Relaxed structures from a DFT study of H2S adsorbed on bare GaAs(110)

They can include metastable forms and reference structures, such as a clean host or a free molecule. Learned potentials proposed many of the starting structures, and made any amorphous part.

A slab (As30Ga30H2S), relaxed in r2SCAN+rVV10 with the first 24 atoms held:
63
Lattice="11.9803 0 0 0 11.2952 0 0 0 25" pbc="T T F"
As 1.997 1.584 5
As 5.99 1.583 5.001
As 9.984 1.584 5
As 1.997 7.231 5
As 5.99 7.231 5
As 9.984 7.231 5
Ga 0 0.397 5.671
Ga 3.993 0.396 5.671
Ga 7.987 0.396 5.671
Ga 0 6.044 5.671
Ga 3.993 6.044 5.671
Ga 7.987 6.044 5.671
Ga 1.996 2.787 7.159
Ga 5.99 2.787 7.159
Ga 9.984 2.787 7.159
As 0 4.211 7.239
As 3.993 4.21 7.239
As 7.987 4.21 7.239
Ga 1.997 8.434 7.158
Ga 5.99 8.434 7.159
Ga 9.984 8.434 7.158
As 0 9.858 7.238
As 3.994 9.858 7.238
As 7.987 9.858 7.238
As 1.997 1.434 9.233
As 5.991 1.426 9.226
As 9.983 1.425 9.226
Ga 3.994 5.645 9.236
Ga 7.987 5.649 9.234
Ga 11.979 5.645 9.236
As 1.997 7.079 9.232
As 5.989 7.08 9.232
As 9.984 7.08 9.232
Ga 0.002 11.293 9.231
Ga 3.992 11.293 9.231
Ga 7.987 11.285 9.234
As 3.998 4.215 11.237
As 7.986 4.238 11.22
As 11.976 4.216 11.237
As 7.987 9.835 11.222
As 4 9.852 11.219
As 11.972 9.854 11.22
Ga 1.996 2.799 11.296
Ga 6.007 2.802 11.276
Ga 9.966 2.803 11.274
Ga 1.996 8.44 11.3
Ga 5.99 8.407 11.323
Ga 9.984 8.408 11.322
Ga 0.027 0.387 12.784
Ga 3.965 0.385 12.783
Ga 7.987 0.372 12.775
Ga 3.999 6.059 12.805
Ga 11.974 6.059 12.805
Ga 7.986 5.886 13.018
As 5.985 1.557 13.424
As 9.987 1.56 13.423
As 1.996 1.6 13.469
As 1.996 7.242 13.458
As 5.992 7.232 13.472
As 9.981 7.232 13.471
H 7.011 3.537 14.636
H 8.958 3.53 14.618
S 7.991 4.402 15.045
